Relaxed surfaces of SnGe2 (Imma)

Miller indices refer to the conventional cell with roughly a = 4.2 Å, b = 4.2 Å, c = 17.9 Å. A slab's termination, or an adsorbate's site, needn't be the most stable one. Unless it was free, the lattice is the bulk crystal's, which may come from another functional.

A (001) slab (16 Ge and 8 Sn atoms), relaxed in r2SCAN:
24
Lattice="4.229 0 0 0 8.4148 0 0 0 30.5469" pbc="T T F"
Sn 4.223 5.574 6.85
Sn 4.223 8.368 7.649
Ge 2.109 5.412 8.565
Ge 2.109 1.109 8.692
Ge 2.109 3.306 9.961
Ge 2.109 7.357 10.155
Ge 4.223 3.234 11.351
Ge 4.223 7.436 11.506
Ge 4.223 1.17 12.783
Ge 4.223 5.297 12.818
Sn 2.109 1.169 14.334
Sn 2.109 5.318 14.389
Sn 2.109 7.479 16.138
Sn 2.109 3.215 16.196
Ge 4.223 7.474 17.705
Ge 4.223 3.194 17.751
Ge 4.223 5.349 19.025
Ge 4.223 1.108 19.174
Ge 2.109 5.265 20.375
Ge 2.109 1.186 20.565
Ge 2.109 3.305 21.947
Ge 2.109 7.419 21.855
Sn 4.223 6.258 22.888
Sn 4.223 3.456 23.665

A (013) slab (20 Ge and 10 Sn atoms), relaxed in r2SCAN:
30
Lattice="4.229 0 0 2.1145 11.02 0 0 0 29.1705" pbc="T T F"
Ge 2.115 5.729 6.683
Ge 4.229 9.037 7.388
Sn 4.229 4.506 7.621
Sn 4.229 1.719 7.989
Ge 2.115 7.831 8.032
Ge 2.115 0.211 8.513
Ge 2.115 7.531 10.525
Sn 4.229 3.279 10.583
Ge 4.229 10.943 10.973
Sn 4.229 6.091 11.238
Ge 2.115 9.749 11.649
Ge 2.115 2.249 11.783
Sn 4.229 5.911 14.084
Ge 2.115 9.806 14.137
Ge 2.115 2.309 14.233
Ge 4.229 1.128 14.937
Ge 2.115 4.651 15.034
Sn 4.229 8.546 15.086
Ge 4.229 1.188 17.387
Ge 2.115 4.708 17.522
Sn 4.229 8.366 17.932
Ge 4.229 3.515 18.197
Sn 2.115 0.158 18.587
Ge 2.115 6.927 18.645
Ge 4.229 3.226 20.658
Ge 2.115 6.626 21.138
Sn 2.115 1.718 21.182
Sn 4.229 9.951 21.549
Ge 4.229 5.421 21.783
Ge 2.115 8.728 22.488

A (011) slab (16 Ge and 8 Sn atoms), relaxed in r2SCAN:
24
Lattice="4.229 0 0 2.1145 9.2756 0 0 0 30.3609" pbc="T T F"
Ge 2.115 4.7 7.635
Sn 2.115 7.89 7.968
Ge 4.229 6.127 8.645
Sn 4.229 1.228 9.542
Ge 2.115 2.877 9.469
Ge 4.229 5.742 11.104
Ge 2.115 4.429 11.423
Sn 2.115 9.159 12.109
Ge 4.229 7.652 12.644
Ge 2.115 3.561 13.706
Sn 4.229 2.041 13.93
Ge 4.229 6.749 14.993
Ge 2.115 5.39 15.367
Sn 4.229 0.822 16.431
Ge 4.229 8.578 16.655
Ge 2.115 4.486 17.717
Sn 4.229 2.979 18.252
Ge 4.229 7.709 18.938
Ge 2.115 6.396 19.257
Sn 4.229 1.634 20.819
Ge 4.229 9.261 20.892
Ge 2.115 6.011 21.716
Sn 4.229 4.248 22.393
Ge 4.229 7.438 22.726

A (015) slab (20 Ge and 10 Sn atoms), relaxed in r2SCAN with the first 12 atoms held:
30
Lattice="4.229 0 0 2.1145 13.8654 0 0 0 27.9909" pbc="T T F"
Ge 2.115 8.785 11.443
Ge 2.115 11.275 11.773
Sn 4.229 4.999 12.623
Sn 4.229 7.768 12.627
Ge 2.115 1.492 13.477
Ge 2.115 3.982 13.806
Ge 2.115 11.977 14.185
Ge 4.229 0.601 14.514
Sn 4.229 8.191 15.364
Sn 4.229 10.96 15.368
Ge 2.115 4.684 16.218
Ge 2.115 7.174 16.548
Sn 2.114 13.336 7.356
Ge 4.229 11.924 8.381
Ge 2.115 5.624 8.563
Ge 4.23 9.493 8.592
Ge 2.115 8.135 9.018
Sn 4.229 1.537 9.579
Sn 4.229 4.476 9.74
Ge 4.229 12.255 10.855
Ge 2.115 0.888 11.081
Ge 4.229 1.205 16.91
Ge 4.229 3.704 17.136
Sn 4.229 11.483 18.251
Sn 2.114 0.556 18.412
Ge 2.114 7.824 18.973
Ge 4.229 6.465 19.399
Ge 2.114 10.335 19.428
Ge 4.229 4.035 19.61
Sn 2.115 2.623 20.635
